Relaxed structures: Fm-3m ErAs(100) on Fm-3m CaSe(100)

5 cells of ErAs(100) on 5 of CaSe(100), with [03-1] along [01-3]; the film is strained by +3.2% and +3.2% in the plane and −0.7% along its normal. The learned potential PET-MAD placed the film on the substrate, for up to three pairs of terminations. DFT then relaxed up to 6 Å on each side of the interface, with the rest of the substrate held and the rest of the film rigid, and the same atoms of each slab alone.

The interface (25 As, 35 Ca, 25 Er and 35 Se atoms), relaxed in r2SCAN+rVV10:
120
Lattice="4.1864 8.3727 0 -8.3727 4.1864 0 0 0 46.08" pbc="T T F"
Se -2.093 2.092 6.696
Se -6.279 6.279 6.696
Se -2.093 6.279 6.696
Se 2.094 6.279 6.696
Se -2.093 10.465 6.696
Ca -8.372 4.185 6.808
Ca -4.186 4.185 6.808
Ca 0.001 4.185 6.808
Ca -4.186 8.372 6.808
Ca 0.001 8.372 6.808
Ca -2.093 2.093 9.661
Se -4.188 4.186 9.703
Se -0.002 4.186 9.703
Ca -6.279 6.279 9.661
Ca -2.093 6.279 9.661
Ca 2.094 6.279 9.661
Se -4.188 8.372 9.703
Se -0.002 8.372 9.703
Se 4.185 8.372 9.703
Ca -2.093 10.466 9.661
Ca 0 0 12.64
Se -2.093 2.093 12.64
Ca -4.186 4.186 12.64
Ca 0 4.186 12.64
Se -6.279 6.279 12.64
Se -2.093 6.28 12.64
Se 2.093 6.279 12.64
Ca -4.186 8.373 12.64
Ca 0 8.373 12.64
Se -2.093 10.466 12.64
Se 0 0 15.6
Ca -2.093 2.093 15.6
Se -4.186 4.186 15.6
Se 0 4.186 15.6
Ca -6.279 6.279 15.6
Ca -2.093 6.28 15.6
Ca 2.093 6.279 15.6
Se -4.186 8.373 15.6
Se 0 8.373 15.6
Ca -2.093 10.466 15.6
Ca 0 0 18.561
Se -2.093 2.093 18.561
Ca -4.186 4.186 18.561
Ca 0 4.186 18.561
Se -6.279 6.279 18.561
Se -2.093 6.28 18.561
Se 2.093 6.279 18.561
Ca -4.186 8.373 18.561
Ca 0 8.373 18.561
Se -2.093 10.466 18.561
Ca -2.129 2.088 21.539
Se -8.358 4.208 21.524
Se -4.196 4.201 21.519
Se 0.015 4.159 21.522
Ca -6.264 6.274 21.513
Ca -2.074 6.296 21.518
Ca 2.091 6.301 21.534
Se -4.213 8.362 21.515
Se 0.015 8.368 21.496
Ca -2.081 10.432 21.519
Ca -0.03 4.118 24.393
Ca -8.294 4.168 24.401
Ca -4.16 4.239 24.438
Se -2.024 6.29 24.427
Ca -4.239 8.405 24.439
Se -2.098 10.373 24.426
Se -2.185 2.12 24.533
Se 2.118 6.343 24.504
Ca 0.014 8.35 24.526
Se -6.251 6.26 24.655
As -0.515 2.35 27.748
Er -6.018 6.076 27.726
As 0.265 8.17 27.726
As -5.511 8.97 27.744
Er -3.406 2.701 27.841
As -3.103 5.59 27.755
As -2.27 11.564 27.758
Er -0.176 5.271 27.932
Er 3.188 7.675 27.906
Er -2.62 8.629 27.882
Er -0.525 2.3 30.614
As -3.477 2.709 30.626
As -0.129 5.243 30.646
Er -3.104 5.642 30.611
As -5.995 6.075 30.622
As 3.205 7.742 30.639
Er 0.283 8.181 30.619
As -2.634 8.582 30.634
Er -5.561 8.963 30.613
Er -2.215 11.544 30.612
As -0.55 2.302 33.462
Er -3.481 2.721 33.462
Er -0.131 5.233 33.462
As -3.062 5.652 33.462
Er -5.992 6.07 33.462
Er 3.218 7.745 33.462
As 0.287 8.163 33.462
Er -2.643 8.582 33.462
As -5.574 9.001 33.462
As -2.225 11.512 33.462
As -3.482 2.723 36.331
As -0.133 5.235 36.331
As -5.994 6.073 36.331
As 3.216 7.747 36.331
As -2.645 8.584 36.331
Er -0.549 2.305 36.366
Er -3.061 5.654 36.366
Er 0.288 8.166 36.366
Er -5.573 9.003 36.366
Er -2.224 11.515 36.366
Er -3.483 2.725 39.139
Er -0.134 5.237 39.139
Er -5.995 6.074 39.139
Er 3.215 7.749 39.139
Er -2.646 8.586 39.139
As -0.55 2.306 39.28
As -3.062 5.655 39.28
As 0.287 8.167 39.28
As -5.574 9.005 39.28
As -2.225 11.516 39.28

The strained slab of Fm-3m ErAs(100) alone (25 As and 25 Er atoms), relaxed in r2SCAN+rVV10:
50
Lattice="4.1864 8.3727 0 -8.3727 4.1864 0 0 0 25.6" pbc="T T F"
As -0.541 2.292 7.066
As -3.053 5.641 7.066
As 0.296 8.153 7.066
As -5.565 8.99 7.066
As -2.216 11.502 7.066
Er -3.472 2.711 7.225
Er -0.123 5.222 7.225
Er -5.984 6.06 7.225
Er 3.226 7.734 7.225
Er -2.635 8.572 7.226
Er -0.541 2.292 9.944
Er -3.053 5.641 9.944
Er 0.296 8.153 9.944
Er -5.565 8.99 9.944
Er -2.216 11.502 9.944
As -3.472 2.711 9.976
As -0.123 5.223 9.976
As -5.984 6.06 9.976
As 3.226 7.734 9.976
As -2.635 8.572 9.976
As -0.541 2.292 12.8
Er -3.472 2.71 12.8
Er -0.123 5.222 12.8
As -3.053 5.641 12.8
Er -5.983 6.059 12.8
Er 3.227 7.734 12.8
As 0.296 8.153 12.8
Er -2.634 8.571 12.8
As -5.565 8.99 12.8
As -2.216 11.502 12.8
Er -0.54 2.294 15.704
As -3.473 2.713 15.669
As -0.124 5.224 15.669
Er -3.052 5.643 15.704
As -5.985 6.062 15.669
As 3.225 7.736 15.669
Er 0.297 8.155 15.704
As -2.636 8.574 15.669
Er -5.564 8.992 15.704
Er -2.215 11.504 15.704
Er -3.474 2.714 18.477
Er -0.125 5.226 18.477
Er -5.986 6.063 18.477
Er 3.224 7.738 18.477
Er -2.637 8.575 18.477
As -0.541 2.296 18.618
As -3.053 5.645 18.618
As 0.296 8.156 18.618
As -5.565 8.994 18.618
As -2.216 11.506 18.618
